Relaxed surfaces of Ir3B3Ru2 (P63/mmc)

Miller indices refer to the conventional cell with roughly a = 2.8 Å, c = 26.1 Å. A slab's termination, or an adsorbate's site, needn't be the most stable one. Unless it was free, the lattice is the bulk crystal's, which may come from another functional.

A (0001) slab with N added as an adsorbate (B42Ir42NRu28, net moment 2.4 μB), relaxed in r2SCAN with the first 56 atoms held:
113
Lattice="-1.4143 7.349 0 -7.0716 2.4497 0 0 0 38.186" pbc="T T F"
Ir -2.829 1.633 5.963
Ir -7.072 4.083 5.963
Ir -4.243 4.083 5.963
Ir -1.414 4.083 5.963
Ir -5.657 6.532 5.963
Ir -2.829 6.532 5.963
Ir -7.072 8.982 5.963
B 0 0 7.281
B -4.243 2.45 7.281
B -1.414 2.45 7.281
B -5.657 4.899 7.281
B -2.829 4.899 7.281
B -7.072 7.349 7.281
B -4.243 7.349 7.281
Ru -2.829 1.633 8.793
Ru -7.072 4.083 8.793
Ru -4.243 4.083 8.793
Ru -1.414 4.083 8.793
Ru -5.657 6.532 8.793
Ru -2.829 6.532 8.793
Ru -7.072 8.982 8.793
B 0 0 10.211
B -4.243 2.45 10.211
B -1.414 2.45 10.211
B -5.657 4.899 10.211
B -2.829 4.899 10.211
B -7.072 7.349 10.211
B -4.243 7.349 10.211
Ru -2.829 1.633 11.633
Ru -7.072 4.083 11.633
Ru -4.243 4.083 11.633
Ru -1.414 4.083 11.633
Ru -5.657 6.532 11.633
Ru -2.829 6.532 11.633
Ru -7.072 8.982 11.633
B 0 0 13.1
B -4.243 2.45 13.1
B -1.414 2.45 13.1
B -5.657 4.899 13.1
B -2.829 4.899 13.1
B -7.072 7.349 13.1
B -4.243 7.349 13.1
Ir -2.829 1.633 14.462
Ir -7.072 4.083 14.462
Ir -4.243 4.083 14.462
Ir -1.414 4.083 14.462
Ir -5.657 6.532 14.462
Ir -2.829 6.532 14.462
Ir -7.072 8.982 14.462
Ir 0 0 16.716
Ir -4.243 2.45 16.716
Ir -1.414 2.45 16.716
Ir -5.657 4.899 16.716
Ir -2.829 4.899 16.716
Ir -7.072 7.349 16.716
Ir -4.243 7.349 16.716
Ir -1.414 0.817 18.967
Ir -5.657 3.266 18.966
Ir -2.829 3.266 18.967
Ir -7.071 5.716 18.966
Ir -4.243 5.716 18.966
Ir -1.414 5.716 18.966
Ir -5.657 8.166 18.967
B 0 0 20.331
B -4.243 2.45 20.331
B -1.414 2.45 20.331
B -5.657 4.899 20.33
B -2.829 4.9 20.331
B -7.072 7.349 20.331
B -4.243 7.349 20.331
Ru -1.414 0.816 21.797
Ru -5.657 3.266 21.795
Ru -2.829 3.266 21.797
Ru -7.072 5.716 21.795
Ru -4.243 5.716 21.795
Ru -1.414 5.716 21.795
Ru -5.657 8.165 21.797
B 0 0 23.221
B -4.243 2.45 23.22
B -1.414 2.449 23.22
B -5.657 4.899 23.22
B -2.829 4.9 23.221
B -7.072 7.349 23.221
B -4.243 7.349 23.22
Ru -1.417 0.817 24.644
Ru -5.656 3.265 24.638
Ru -2.828 3.264 24.644
Ru -7.073 5.715 24.638
Ru -4.243 5.718 24.638
Ru -1.414 5.716 24.637
Ru -5.656 8.167 24.644
B -0.004 0.003 26.109
B -1.416 2.444 26.118
B -4.237 2.451 26.118
B -5.657 4.899 26.1
B -2.83 4.895 26.109
B -7.067 7.35 26.109
B -4.247 7.353 26.118
Ir -1.42 0.809 27.48
Ir -5.659 3.269 27.464
Ir -2.82 3.265 27.48
Ir -7.069 5.716 27.464
Ir -4.244 5.714 27.464
Ir -1.414 5.716 27.458
Ir -5.661 8.174 27.48
Ir -5.657 4.899 29.682
Ir -2.829 5.031 29.702
Ir -7.186 7.282 29.702
Ir -8.371 9.733 29.702
Ir -1.266 2.499 29.781
Ir -4.36 2.554 29.781
Ir -4.275 7.196 29.781
N -2.829 1.633 30.424

A (0001) slab with O added as an adsorbate (B42Ir42ORu28, net moment 0.7 μB), relaxed in r2SCAN with the first 56 atoms held:
113
Lattice="-1.4143 7.349 0 -7.0716 2.4497 0 0 0 38.186" pbc="T T F"
Ir -2.829 1.633 5.963
Ir -7.072 4.083 5.963
Ir -4.243 4.083 5.963
Ir -1.414 4.083 5.963
Ir -5.657 6.532 5.963
Ir -2.829 6.532 5.963
Ir -7.072 8.982 5.963
B 0 0 7.281
B -4.243 2.45 7.281
B -1.414 2.45 7.281
B -5.657 4.899 7.281
B -2.829 4.899 7.281
B -7.072 7.349 7.281
B -4.243 7.349 7.281
Ru -2.829 1.633 8.793
Ru -7.072 4.083 8.793
Ru -4.243 4.083 8.793
Ru -1.414 4.083 8.793
Ru -5.657 6.532 8.793
Ru -2.829 6.532 8.793
Ru -7.072 8.982 8.793
B 0 0 10.211
B -4.243 2.45 10.211
B -1.414 2.45 10.211
B -5.657 4.899 10.211
B -2.829 4.899 10.211
B -7.072 7.349 10.211
B -4.243 7.349 10.211
Ru -2.829 1.633 11.633
Ru -7.072 4.083 11.633
Ru -4.243 4.083 11.633
Ru -1.414 4.083 11.633
Ru -5.657 6.532 11.633
Ru -2.829 6.532 11.633
Ru -7.072 8.982 11.633
B 0 0 13.1
B -4.243 2.45 13.1
B -1.414 2.45 13.1
B -5.657 4.899 13.1
B -2.829 4.899 13.1
B -7.072 7.349 13.1
B -4.243 7.349 13.1
Ir -2.829 1.633 14.462
Ir -7.072 4.083 14.462
Ir -4.243 4.083 14.462
Ir -1.414 4.083 14.462
Ir -5.657 6.532 14.462
Ir -2.829 6.532 14.462
Ir -7.072 8.982 14.462
Ir 0 0 16.716
Ir -4.243 2.45 16.716
Ir -1.414 2.45 16.716
Ir -5.657 4.899 16.716
Ir -2.829 4.899 16.716
Ir -7.072 7.349 16.716
Ir -4.243 7.349 16.716
Ir -1.414 0.817 18.967
Ir -5.658 3.266 18.966
Ir -2.829 3.266 18.967
Ir -7.071 5.716 18.966
Ir -4.243 5.716 18.966
Ir -1.414 5.716 18.966
Ir -5.657 8.165 18.967
B 0 0 20.331
B -4.243 2.45 20.331
B -1.414 2.45 20.331
B -5.657 4.899 20.33
B -2.828 4.9 20.331
B -7.072 7.349 20.331
B -4.243 7.349 20.331
Ru -1.414 0.817 21.796
Ru -5.657 3.266 21.794
Ru -2.829 3.266 21.796
Ru -7.072 5.716 21.794
Ru -4.243 5.716 21.794
Ru -1.414 5.716 21.795
Ru -5.657 8.165 21.796
B -4.244 2.45 23.219
B -1.413 2.451 23.219
B -5.657 4.899 23.219
B -2.828 4.9 23.221
B -7.073 7.349 23.221
B -4.242 7.348 23.219
B -1.414 7.348 23.221
Ru -1.416 0.818 24.642
Ru -5.657 3.266 24.638
Ru -2.828 3.264 24.642
Ru -7.071 5.716 24.638
Ru -4.243 5.716 24.638
Ru -1.414 5.716 24.639
Ru -5.655 8.167 24.642
B -0.005 0.005 26.111
B -4.238 2.449 26.112
B -1.418 2.446 26.112
B -5.657 4.899 26.101
B -2.83 4.892 26.111
B -7.065 7.351 26.111
B -4.244 7.353 26.112
Ir -1.425 0.82 27.481
Ir -5.651 3.264 27.462
Ir -2.826 3.255 27.481
Ir -7.076 5.712 27.462
Ir -4.244 5.722 27.462
Ir -1.414 5.716 27.46
Ir -5.649 8.173 27.481
Ir -5.657 4.899 29.683
Ir -2.831 5.018 29.693
Ir -7.174 7.288 29.693
Ir -8.382 9.741 29.693
Ir -1.265 2.507 29.757
Ir -4.367 2.55 29.757
Ir -4.268 7.191 29.757
O -2.829 1.633 30.659
